Relaxed structures from a DFT study of SiH4 adsorbed on Ru(0001) precovered with 2.5 acac per nm²

They can include metastable forms and reference structures, such as a clean host or a free molecule. Learned potentials proposed many of the starting structures, and made any amorphous part.

A slab (C20H32O8Ru100Si), relaxed in rev-vdW-DF2 with the first 50 atoms held:
161
Lattice="13.5531 0 0 -6.7765 11.7373 0 0 0 27.5" pbc="T T F"
Ru 0 1.565 6
Ru 2.711 1.565 6
Ru 5.421 1.565 6
Ru 8.132 1.565 6
Ru 10.842 1.565 6
Ru -1.355 3.912 6
Ru 1.355 3.912 6
Ru 4.066 3.912 6
Ru 6.777 3.912 6
Ru 9.487 3.912 6
Ru -2.711 6.26 6
Ru 0 6.26 6
Ru 2.711 6.26 6
Ru 5.421 6.26 6
Ru 8.132 6.26 6
Ru -4.066 8.607 6
Ru -1.355 8.607 6
Ru 1.355 8.607 6
Ru 4.066 8.607 6
Ru 6.776 8.607 6
Ru -5.421 10.955 6
Ru -2.711 10.955 6
Ru 0 10.955 6
Ru 2.711 10.955 6
Ru 5.421 10.955 6
Ru 1.355 0.782 8.138
Ru 4.066 0.782 8.138
Ru 6.777 0.782 8.138
Ru 9.487 0.782 8.138
Ru 12.198 0.782 8.138
Ru 0 3.13 8.138
Ru 2.711 3.13 8.138
Ru 5.421 3.13 8.138
Ru 8.132 3.13 8.138
Ru 10.843 3.13 8.138
Ru -1.355 5.477 8.138
Ru 1.355 5.477 8.138
Ru 4.066 5.477 8.138
Ru 6.777 5.477 8.138
Ru 9.487 5.477 8.138
Ru -2.711 7.825 8.138
Ru 0 7.825 8.138
Ru 2.711 7.825 8.138
Ru 5.421 7.825 8.138
Ru 8.132 7.825 8.138
Ru -4.066 10.172 8.138
Ru -1.355 10.172 8.138
Ru 1.355 10.172 8.138
Ru 4.066 10.172 8.138
Ru 6.777 10.172 8.138
Ru -2.713 6.27 10.244
Ru 0.015 1.561 10.289
Ru 2.72 1.571 10.277
Ru 5.414 1.558 10.288
Ru 8.134 1.564 10.284
Ru 10.847 1.553 10.282
Ru -1.355 3.9 10.273
Ru 1.361 3.907 10.273
Ru 4.069 3.903 10.272
Ru 6.782 3.906 10.274
Ru 9.495 3.902 10.286
Ru 2.722 6.245 10.286
Ru 0.009 6.267 10.263
Ru 5.415 6.257 10.282
Ru 8.123 6.259 10.259
Ru -4.078 8.604 10.261
Ru -1.351 8.597 10.261
Ru 1.354 8.607 10.267
Ru 4.068 8.6 10.284
Ru 6.774 8.61 10.273
Ru -2.698 10.941 10.26
Ru 0.009 10.946 10.274
Ru 5.422 10.949 10.278
Ru -5.427 10.951 10.277
Ru 2.711 10.956 10.278
Ru 4.066 0.749 12.316
Ru 6.76 0.749 12.336
Ru 1.354 0.763 12.332
Ru 12.251 0.772 12.322
Ru 0.006 3.103 12.312
Ru 5.432 3.113 12.313
Ru 4.074 5.436 12.346
Ru 1.347 5.488 12.34
Ru 6.786 5.472 12.305
Ru -0.01 7.828 12.305
Ru 8.113 7.781 12.322
Ru 1.342 10.148 12.296
Ru -4.06 10.2 12.333
Ru 4.058 10.169 12.344
Ru 9.496 0.757 12.403
Ru 8.114 3.119 12.363
Ru 10.873 3.102 12.357
Ru -1.297 5.434 12.356
Ru 9.425 5.447 12.385
Ru -2.702 7.828 12.385
Ru 2.679 7.818 12.365
Ru 5.453 7.789 12.38
Ru -1.343 10.139 12.352
Ru 6.772 10.171 12.375
Ru 2.715 3.104 12.481
H -3.994 8.611 13.372
H -1.29 5.175 14.044
H 9.378 5.27 14.082
Si -2.675 6.252 14.112
H 1.992 7.938 14.136
O -3.935 11.553 14.13
H 6.256 0.7 14.29
O 8.098 2.838 14.426
C 3.657 3.765 14.428
O 3.985 5.066 14.36
C 4.142 8.627 14.449
O 4.067 9.94 14.406
O -1.269 10.026 14.42
C 8.315 1.548 14.513
O 10.923 2.977 14.465
O 1.196 5.446 14.483
O 6.899 9.813 14.464
C 9.621 0.956 14.611
C 2.26 3.327 14.624
C 5.405 7.925 14.59
C 10.838 1.71 14.703
H 5.713 3.061 14.661
C 6.651 8.604 14.823
C 2.899 7.903 14.869
C 7.168 0.688 14.968
H -0.605 1.482 14.98
C 1.295 4.315 15.04
H 5.33 6.912 14.997
H 2.897 11.673 14.996
H 2.17 2.362 15.124
C 4.713 2.94 15.131
H 0.681 11.381 15.125
H 4.451 1.875 15.181
H 3.065 6.861 15.152
H 5.233 11.701 15.278
C 12.014 1.057 15.378
C -3.948 11.184 15.39
H 8.665 8.297 15.55
H 0.832 0.17 15.581
H -2.683 6.304 15.613
H 7.616 6.834 15.626
C -1.785 9.837 15.56
C 7.648 7.927 15.733
H 2.434 8.483 15.686
H -0.62 3.865 15.847
H 6.755 1.119 15.899
H -0.66 8.072 15.986
C -3.013 10.367 16.024
H 4.829 3.34 16.158
C 0.401 4.065 16.222
C -5.075 11.733 16.219
H 11.96 1.314 16.454
C -0.948 9.001 16.503
H 2.007 0.949 16.685
H -0.016 9.539 16.743
H 0.728 3.217 16.835
H 0.347 4.979 16.832
H 7.372 8.172 16.776
H -5.35 11.044 17.029
H -3.243 10.143 17.067
H -1.469 8.758 17.437

A slab (C20H32O8Ru100Si), relaxed in rev-vdW-DF2 with the first 50 atoms held:
161
Lattice="13.5531 0 0 -6.7765 11.7373 0 0 0 27.5" pbc="T T F"
Ru 0 1.565 6
Ru 2.711 1.565 6
Ru 5.421 1.565 6
Ru 8.132 1.565 6
Ru 10.842 1.565 6
Ru -1.355 3.912 6
Ru 1.355 3.912 6
Ru 4.066 3.912 6
Ru 6.777 3.912 6
Ru 9.487 3.912 6
Ru -2.711 6.26 6
Ru 0 6.26 6
Ru 2.711 6.26 6
Ru 5.421 6.26 6
Ru 8.132 6.26 6
Ru -4.066 8.607 6
Ru -1.355 8.607 6
Ru 1.355 8.607 6
Ru 4.066 8.607 6
Ru 6.776 8.607 6
Ru -5.421 10.955 6
Ru -2.711 10.955 6
Ru 0 10.955 6
Ru 2.711 10.955 6
Ru 5.421 10.955 6
Ru 1.355 0.782 8.138
Ru 4.066 0.782 8.138
Ru 6.777 0.782 8.138
Ru 9.487 0.782 8.138
Ru 12.198 0.782 8.138
Ru 0 3.13 8.138
Ru 2.711 3.13 8.138
Ru 5.421 3.13 8.138
Ru 8.132 3.13 8.138
Ru 10.843 3.13 8.138
Ru -1.355 5.477 8.138
Ru 1.355 5.477 8.138
Ru 4.066 5.477 8.138
Ru 6.777 5.477 8.138
Ru 9.487 5.477 8.138
Ru -2.711 7.825 8.138
Ru 0 7.825 8.138
Ru 2.711 7.825 8.138
Ru 5.421 7.825 8.138
Ru 8.132 7.825 8.138
Ru -4.066 10.172 8.138
Ru -1.355 10.172 8.138
Ru 1.355 10.172 8.138
Ru 4.066 10.172 8.138
Ru 6.777 10.172 8.138
Ru -2.71 6.27 10.247
Ru 0.011 1.563 10.284
Ru 2.713 1.573 10.28
Ru 5.415 1.557 10.285
Ru 8.135 1.567 10.277
Ru 10.84 1.556 10.279
Ru -1.354 3.902 10.28
Ru 1.362 3.905 10.274
Ru 4.07 3.904 10.272
Ru 6.786 3.907 10.274
Ru 9.499 3.902 10.288
Ru 2.723 6.246 10.284
Ru 0.009 6.265 10.263
Ru 5.418 6.258 10.28
Ru 8.127 6.257 10.262
Ru -4.073 8.604 10.262
Ru -1.346 8.594 10.269
Ru 1.355 8.607 10.27
Ru 4.07 8.601 10.284
Ru 6.774 8.609 10.273
Ru -2.696 10.94 10.252
Ru 0.014 10.942 10.271
Ru -5.429 10.956 10.275
Ru 2.712 10.953 10.278
Ru 5.422 10.951 10.276
Ru 4.063 0.761 12.297
Ru 6.768 0.751 12.323
Ru 12.236 0.777 12.307
Ru 0.01 3.091 12.315
Ru 5.438 3.111 12.314
Ru 4.081 5.44 12.341
Ru 1.352 5.49 12.339
Ru 6.793 5.472 12.304
Ru -0.005 7.838 12.314
Ru 8.117 7.782 12.321
Ru 1.332 10.139 12.301
Ru -4.066 10.201 12.321
Ru 1.357 0.756 12.352
Ru 9.499 0.754 12.403
Ru 8.13 3.119 12.363
Ru 10.882 3.088 12.366
Ru -1.289 5.429 12.364
Ru 9.431 5.445 12.394
Ru -2.697 7.834 12.397
Ru 2.682 7.82 12.36
Ru 5.453 7.788 12.378
Ru -1.338 10.137 12.359
Ru 4.066 10.172 12.351
Ru 6.769 10.165 12.371
Ru 2.72 3.112 12.485
H -3.985 8.618 13.378
H -1.27 5.158 14.047
H 9.387 5.246 14.085
Si -2.664 6.247 14.113
O -4.222 11.633 14.074
H 2.033 7.972 14.157
H 6.3 0.718 14.256
C 8.4 1.493 14.416
O 8.195 2.799 14.408
C 3.707 3.776 14.416
O 4.036 5.077 14.354
O 4.125 9.946 14.417
O -1.703 10.454 14.384
O 11.135 2.828 14.516
O 1.239 5.464 14.474
C 4.189 8.633 14.458
O 6.951 9.787 14.452
C 9.718 0.902 14.587
H 5.765 3.044 14.591
C 2.311 3.349 14.637
C 5.443 7.917 14.59
C 6.691 8.59 14.834
C 7.244 0.646 14.883
C 2.94 7.917 14.882
C 10.803 1.733 15.05
H 5.36 6.905 14.996
H 0.726 11.324 14.995
H 2.938 11.635 15.017
C 4.773 2.938 15.089
C 1.366 4.352 15.06
H 4.499 1.876 15.154
H 2.226 2.393 15.155
H 3.101 6.871 15.152
H 0.583 0.617 15.371
C -4.3 11.367 15.355
C -2.139 10.105 15.526
H -2.675 6.279 15.616
H 8.69 8.293 15.599
H 7.643 6.827 15.658
H -0.957 8.341 15.697
H 2.491 8.491 15.712
H 6.882 1.057 15.845
C 7.671 7.921 15.766
H -0.516 3.936 15.943
C -3.356 10.602 16.045
C 1.297 0.196 16.091
H 11.822 0.21 16.133
H 4.931 3.343 16.108
C 11.521 1.26 16.282
C 0.515 4.147 16.281
C -1.271 9.18 16.34
H 12.396 1.879 16.503
H -0.354 9.709 16.65
H -5.983 11.149 16.673
H 1.619 0.979 16.799
H 7.377 8.163 16.805
H 0.866 3.324 16.916
H 0.479 5.084 16.856
H 10.829 1.28 17.14
H -3.586 10.376 17.088
H -1.779 8.794 17.233

A slab (C20H32O8Ru100Si), relaxed in rev-vdW-DF2 with the first 50 atoms held:
161
Lattice="13.5531 0 0 -6.7765 11.7373 0 0 0 27.5" pbc="T T F"
Ru 0 1.565 6
Ru 2.711 1.565 6
Ru 5.421 1.565 6
Ru 8.132 1.565 6
Ru 10.842 1.565 6
Ru -1.355 3.912 6
Ru 1.355 3.912 6
Ru 4.066 3.912 6
Ru 6.777 3.912 6
Ru 9.487 3.912 6
Ru -2.711 6.26 6
Ru 0 6.26 6
Ru 2.711 6.26 6
Ru 5.421 6.26 6
Ru 8.132 6.26 6
Ru -4.066 8.607 6
Ru -1.355 8.607 6
Ru 1.355 8.607 6
Ru 4.066 8.607 6
Ru 6.776 8.607 6
Ru -5.421 10.955 6
Ru -2.711 10.955 6
Ru 0 10.955 6
Ru 2.711 10.955 6
Ru 5.421 10.955 6
Ru 1.355 0.782 8.138
Ru 4.066 0.782 8.138
Ru 6.777 0.782 8.138
Ru 9.487 0.782 8.138
Ru 12.198 0.782 8.138
Ru 0 3.13 8.138
Ru 2.711 3.13 8.138
Ru 5.421 3.13 8.138
Ru 8.132 3.13 8.138
Ru 10.843 3.13 8.138
Ru -1.355 5.477 8.138
Ru 1.355 5.477 8.138
Ru 4.066 5.477 8.138
Ru 6.777 5.477 8.138
Ru 9.487 5.477 8.138
Ru -2.711 7.825 8.138
Ru 0 7.825 8.138
Ru 2.711 7.825 8.138
Ru 5.421 7.825 8.138
Ru 8.132 7.825 8.138
Ru -4.066 10.172 8.138
Ru -1.355 10.172 8.138
Ru 1.355 10.172 8.138
Ru 4.066 10.172 8.138
Ru 6.777 10.172 8.138
Ru -2.712 6.271 10.244
Ru 0.015 1.561 10.288
Ru 2.721 1.571 10.277
Ru 5.414 1.558 10.289
Ru 8.135 1.564 10.284
Ru 10.847 1.553 10.281
Ru -1.354 3.901 10.272
Ru 1.362 3.907 10.274
Ru 4.07 3.903 10.273
Ru 6.783 3.906 10.275
Ru 9.496 3.901 10.286
Ru 2.722 6.245 10.286
Ru 0.01 6.267 10.263
Ru 5.416 6.258 10.282
Ru 8.123 6.258 10.259
Ru -4.078 8.605 10.262
Ru -1.351 8.597 10.261
Ru 1.355 8.607 10.266
Ru 4.069 8.6 10.284
Ru 6.774 8.61 10.273
Ru -2.697 10.941 10.261
Ru 0.01 10.946 10.273
Ru 5.423 10.95 10.278
Ru -5.425 10.951 10.277
Ru 2.712 10.956 10.279
Ru 4.068 0.746 12.319
Ru 6.762 0.748 12.334
Ru 1.352 0.767 12.329
Ru 12.252 0.772 12.322
Ru 0.007 3.103 12.311
Ru 5.434 3.112 12.315
Ru 4.076 5.437 12.345
Ru 1.35 5.487 12.341
Ru 6.789 5.472 12.305
Ru -0.008 7.827 12.305
Ru 8.114 7.782 12.322
Ru 1.345 10.149 12.295
Ru -4.057 10.2 12.335
Ru 4.062 10.169 12.345
Ru 9.497 0.757 12.405
Ru 8.118 3.118 12.365
Ru 10.876 3.102 12.356
Ru -1.294 5.435 12.356
Ru 9.427 5.448 12.386
Ru -2.7 7.829 12.385
Ru 2.681 7.818 12.363
Ru 5.454 7.789 12.381
Ru -1.339 10.139 12.351
Ru 6.775 10.174 12.375
Ru 2.716 3.104 12.48
H -3.992 8.609 13.373
H -1.284 5.177 14.044
H 9.384 5.27 14.084
Si -2.671 6.253 14.112
H 2.012 7.951 14.145
O -3.889 11.545 14.14
H 6.284 0.698 14.302
O 8.123 2.833 14.425
C 3.674 3.766 14.424
O 3.998 5.068 14.358
O 4.086 9.938 14.407
O -1.217 9.999 14.414
C 8.344 1.542 14.512
O 10.953 2.973 14.466
O 1.206 5.441 14.484
C 4.165 8.625 14.45
O 6.917 9.815 14.464
C 9.652 0.954 14.613
H 5.734 3.057 14.628
C 2.279 3.326 14.628
C 5.428 7.925 14.593
C 10.868 1.71 14.715
C 6.671 8.609 14.832
C 2.921 7.9 14.871
C 7.199 0.682 14.973
H -0.578 1.495 15.034
C 1.314 4.312 15.045
H 5.355 6.913 15.001
H 2.928 11.671 14.999
H 2.193 2.36 15.128
C 4.739 2.94 15.112
H 3.086 6.854 15.142
H 0.714 11.375 15.124
H 4.477 1.876 15.17
H 5.265 11.706 15.297
C 12.037 1.062 15.408
C -3.891 11.171 15.398
H 0.876 0.121 15.603
H -2.676 6.308 15.614
H 7.642 6.849 15.646
H 8.681 8.319 15.574
C -1.726 9.825 15.561
H 2.467 8.472 15.7
C 7.665 7.943 15.752
H 6.798 1.11 15.91
H -0.6 3.881 15.867
H -0.616 8.052 16.001
C -2.951 10.357 16.028
H 4.875 3.345 16.135
C 0.427 4.065 16.233
C -5.018 11.714 16.233
H 11.956 1.305 16.486
C -0.881 8.997 16.504
H 2.052 0.946 16.672
H 0.063 9.527 16.712
H 0.75 3.209 16.838
H 0.391 4.976 16.85
H 7.38 8.187 16.793
H -3.174 10.137 17.074
H -5.27 11.038 17.062
H -1.385 8.781 17.454

A slab (C20H32O8Ru100Si), relaxed in rev-vdW-DF2 with the first 50 atoms held:
161
Lattice="13.5531 0 0 -6.7765 11.7373 0 0 0 27.5" pbc="T T F"
Ru 0 1.565 6
Ru 2.711 1.565 6
Ru 5.421 1.565 6
Ru 8.132 1.565 6
Ru 10.842 1.565 6
Ru -1.355 3.912 6
Ru 1.355 3.912 6
Ru 4.066 3.912 6
Ru 6.777 3.912 6
Ru 9.487 3.912 6
Ru -2.711 6.26 6
Ru 0 6.26 6
Ru 2.711 6.26 6
Ru 5.421 6.26 6
Ru 8.132 6.26 6
Ru -4.066 8.607 6
Ru -1.355 8.607 6
Ru 1.355 8.607 6
Ru 4.066 8.607 6
Ru 6.776 8.607 6
Ru -5.421 10.955 6
Ru -2.711 10.955 6
Ru 0 10.955 6
Ru 2.711 10.955 6
Ru 5.421 10.955 6
Ru 1.355 0.782 8.138
Ru 4.066 0.782 8.138
Ru 6.777 0.782 8.138
Ru 9.487 0.782 8.138
Ru 12.198 0.782 8.138
Ru 0 3.13 8.138
Ru 2.711 3.13 8.138
Ru 5.421 3.13 8.138
Ru 8.132 3.13 8.138
Ru 10.843 3.13 8.138
Ru -1.355 5.477 8.138
Ru 1.355 5.477 8.138
Ru 4.066 5.477 8.138
Ru 6.777 5.477 8.138
Ru 9.487 5.477 8.138
Ru -2.711 7.825 8.138
Ru 0 7.825 8.138
Ru 2.711 7.825 8.138
Ru 5.421 7.825 8.138
Ru 8.132 7.825 8.138
Ru -4.066 10.172 8.138
Ru -1.355 10.172 8.138
Ru 1.355 10.172 8.138
Ru 4.066 10.172 8.138
Ru 6.777 10.172 8.138
Ru -2.712 6.271 10.244
Ru 0.015 1.561 10.288
Ru 2.72 1.571 10.277
Ru 5.414 1.558 10.288
Ru 8.135 1.564 10.284
Ru 10.847 1.553 10.282
Ru -1.355 3.9 10.273
Ru 1.361 3.907 10.273
Ru 4.069 3.903 10.272
Ru 6.782 3.906 10.274
Ru 9.495 3.902 10.286
Ru 2.722 6.246 10.286
Ru 0.009 6.267 10.263
Ru 5.415 6.258 10.282
Ru 8.123 6.259 10.259
Ru -4.078 8.605 10.261
Ru -1.351 8.597 10.261
Ru 1.354 8.607 10.266
Ru 4.069 8.6 10.284
Ru 6.774 8.61 10.273
Ru -2.697 10.941 10.26
Ru 0.009 10.946 10.273
Ru 5.422 10.95 10.278
Ru -5.426 10.951 10.277
Ru 2.711 10.956 10.279
Ru 4.067 0.749 12.317
Ru 6.761 0.749 12.336
Ru 1.354 0.765 12.331
Ru 12.252 0.772 12.322
Ru 0.007 3.104 12.312
Ru 5.432 3.113 12.314
Ru 4.074 5.437 12.345
Ru 1.348 5.488 12.34
Ru 6.787 5.472 12.305
Ru -0.009 7.828 12.305
Ru 8.114 7.782 12.322
Ru 1.343 10.149 12.296
Ru -4.059 10.2 12.333
Ru 4.06 10.169 12.345
Ru 9.496 0.757 12.403
Ru 8.115 3.119 12.364
Ru 10.874 3.102 12.357
Ru -1.296 5.435 12.356
Ru 9.426 5.448 12.386
Ru -2.701 7.829 12.385
Ru 2.679 7.819 12.364
Ru 5.453 7.79 12.381
Ru -1.342 10.14 12.352
Ru 6.773 10.173 12.375
Ru 2.715 3.105 12.481
H -3.994 8.61 13.372
H -1.289 5.176 14.044
H 9.38 5.271 14.082
Si -2.674 6.253 14.112
H 2.004 7.946 14.143
O -3.922 11.555 14.131
H 6.262 0.701 14.292
O 8.104 2.838 14.425
C 3.662 3.766 14.427
O 3.99 5.067 14.359
O 4.077 9.94 14.406
O -1.253 10.016 14.418
C 8.322 1.547 14.513
O 10.93 2.977 14.466
O 1.2 5.448 14.482
C 4.155 8.627 14.45
O 6.908 9.819 14.465
C 9.629 0.956 14.611
C 2.264 3.329 14.625
C 5.419 7.928 14.592
C 10.845 1.712 14.707
H 5.718 3.06 14.656
C 6.663 8.612 14.829
C 2.913 7.902 14.872
C 7.175 0.687 14.968
H -0.599 1.488 14.994
C 1.301 4.318 15.042
H 5.347 6.916 15
H 2.905 11.674 14.997
H 2.175 2.365 15.126
C 4.718 2.94 15.128
H 3.079 6.857 15.147
H 0.689 11.38 15.123
H 4.456 1.875 15.179
H 5.242 11.704 15.282
C 12.02 1.06 15.386
C -3.929 11.19 15.392
H 0.849 0.174 15.584
H -2.68 6.307 15.614
H 7.633 6.85 15.641
H 8.673 8.319 15.567
C -1.765 9.844 15.564
C 7.658 7.943 15.746
H 2.454 8.476 15.696
H 6.765 1.117 15.9
H -0.613 3.871 15.854
H -0.661 8.07 16.011
C -2.99 10.379 16.027
C 1.72 0 16.222
H 4.837 3.341 16.155
C 0.409 4.071 16.226
H 11.959 1.314 16.462
C -0.925 9.017 16.511
H 2.025 0.953 16.689
H 0.021 9.544 16.721
H 0.738 3.223 16.84
H 0.357 4.986 16.834
H 7.375 8.188 16.788
H -5.332 11.047 17.031
H -3.216 10.164 17.073
H -1.432 8.804 17.46

A slab (C20H32O8Ru100Si), relaxed in rev-vdW-DF2 with the first 50 atoms held:
161
Lattice="13.5531 0 0 -6.7765 11.7373 0 0 0 27.5" pbc="T T F"
Ru 0 1.565 6
Ru 2.711 1.565 6
Ru 5.421 1.565 6
Ru 8.132 1.565 6
Ru 10.842 1.565 6
Ru -1.355 3.912 6
Ru 1.355 3.912 6
Ru 4.066 3.912 6
Ru 6.777 3.912 6
Ru 9.487 3.912 6
Ru -2.711 6.26 6
Ru 0 6.26 6
Ru 2.711 6.26 6
Ru 5.421 6.26 6
Ru 8.132 6.26 6
Ru -4.066 8.607 6
Ru -1.355 8.607 6
Ru 1.355 8.607 6
Ru 4.066 8.607 6
Ru 6.776 8.607 6
Ru -5.421 10.955 6
Ru -2.711 10.955 6
Ru 0 10.955 6
Ru 2.711 10.955 6
Ru 5.421 10.955 6
Ru 1.355 0.782 8.138
Ru 4.066 0.782 8.138
Ru 6.777 0.782 8.138
Ru 9.487 0.782 8.138
Ru 12.198 0.782 8.138
Ru 0 3.13 8.138
Ru 2.711 3.13 8.138
Ru 5.421 3.13 8.138
Ru 8.132 3.13 8.138
Ru 10.843 3.13 8.138
Ru -1.355 5.477 8.138
Ru 1.355 5.477 8.138
Ru 4.066 5.477 8.138
Ru 6.777 5.477 8.138
Ru 9.487 5.477 8.138
Ru -2.711 7.825 8.138
Ru 0 7.825 8.138
Ru 2.711 7.825 8.138
Ru 5.421 7.825 8.138
Ru 8.132 7.825 8.138
Ru -4.066 10.172 8.138
Ru -1.355 10.172 8.138
Ru 1.355 10.172 8.138
Ru 4.066 10.172 8.138
Ru 6.777 10.172 8.138
Ru 0.014 1.572 10.273
Ru 2.712 1.559 10.258
Ru 5.432 1.563 10.282
Ru 8.125 1.568 10.255
Ru 10.852 1.573 10.254
Ru -1.358 3.913 10.323
Ru 1.34 3.903 10.278
Ru 4.063 3.905 10.275
Ru 6.762 3.917 10.253
Ru 9.486 3.907 10.27
Ru -2.709 6.263 10.285
Ru -0.008 6.259 10.288
Ru 2.716 6.258 10.281
Ru 5.415 6.263 10.273
Ru 8.117 6.271 10.268
Ru -4.062 8.611 10.282
Ru -1.36 8.607 10.276
Ru 1.359 8.598 10.285
Ru 4.068 8.597 10.278
Ru 6.772 8.605 10.289
Ru -5.412 10.949 10.254
Ru 2.7 10.948 10.26
Ru -2.72 10.962 10.267
Ru 0.008 10.955 10.275
Ru 5.431 10.957 10.267
Ru 4.093 0.796 12.311
Ru 9.51 0.782 12.324
Ru 12.175 0.774 12.29
Ru 2.747 3.091 12.3
Ru 5.417 3.11 12.312
Ru 8.154 3.161 12.331
Ru 4.084 5.43 12.341
Ru 6.796 5.468 12.3
Ru 9.44 5.498 12.35
Ru 0.005 7.835 12.343
Ru 2.744 7.813 12.338
Ru 8.121 7.844 12.312
Ru -1.378 10.197 12.311
Ru 1.357 10.181 12.349
Ru 4.102 10.209 12.323
Ru 6.788 10.18 12.3
Ru 1.336 0.786 12.443
Ru 6.782 0.779 12.425
Ru 0.004 3.076 12.387
Ru 10.766 3.106 12.363
Ru 1.372 5.441 12.358
Ru -1.37 5.471 12.398
Ru -2.72 7.847 12.354
Ru -4.072 10.204 12.384
Ru 5.466 7.81 12.464
O 9.21 2.779 14.096
H 2.025 5.523 14.135
C 9.06 1.394 14.35
H 8.859 5.646 14.274
O 3.092 7.793 14.344
C 1.179 1.665 14.43
O 0.2 2.601 14.4
O 0.032 7.648 14.381
O -2.734 7.662 14.421
C 4.345 8.236 14.42
O 1.262 10.402 14.371
H 3.863 10.393 14.358
C 0.749 0.232 14.452
C 7.615 1.027 14.494
O 4.364 5.241 14.457
C -0.069 6.349 14.491
O -4.246 10.359 14.519
C -1.345 5.676 14.587
C -2.608 6.369 14.561
C 0.41 11.406 14.563
C 5.475 7.347 14.673
H -1.376 10.152 14.701
H 13.247 0.172 14.764
H 2.847 3.017 14.835
C 1.152 5.579 14.891
H 6.972 1.772 14.986
H -1.339 4.665 15.004
C 9.726 5.626 15.022
C 5.295 5.951 14.963
C 4.454 9.64 14.955
H 5.49 9.981 15.06
C -5.181 10.959 15.107
H 3.174 1.31 15.235
C 2.396 2.086 15.23
H 0.92 4.561 15.219
H 6.337 7.813 15.158
C -0.89 11.01 15.22
H 5.178 0.108 15.281
H 11.016 1.171 15.274
H 9.908 4.581 15.297
H 6.795 4.5 15.426
C 9.952 1.002 15.511
H 1.701 6.165 15.646
H 3.014 11.693 15.79
H 9.284 6.193 15.858
H 3.939 9.676 15.933
C 6.19 5.259 15.956
H -0.669 10.633 16.235
H 2.084 2.299 16.272
H 9.693 1.633 16.384
H 6.855 5.951 16.486
C -5.423 10.632 16.553
H 5.561 4.719 16.68
H 7.091 10.292 16.697
H -4.729 9.853 16.891
H 0.195 8.102 17.161
H -5.305 11.537 17.172
H 2.615 7.754 17.256
H 1.711 10.016 17.316
Si 1.479 8.602 17.722
H 1.424 8.538 19.213
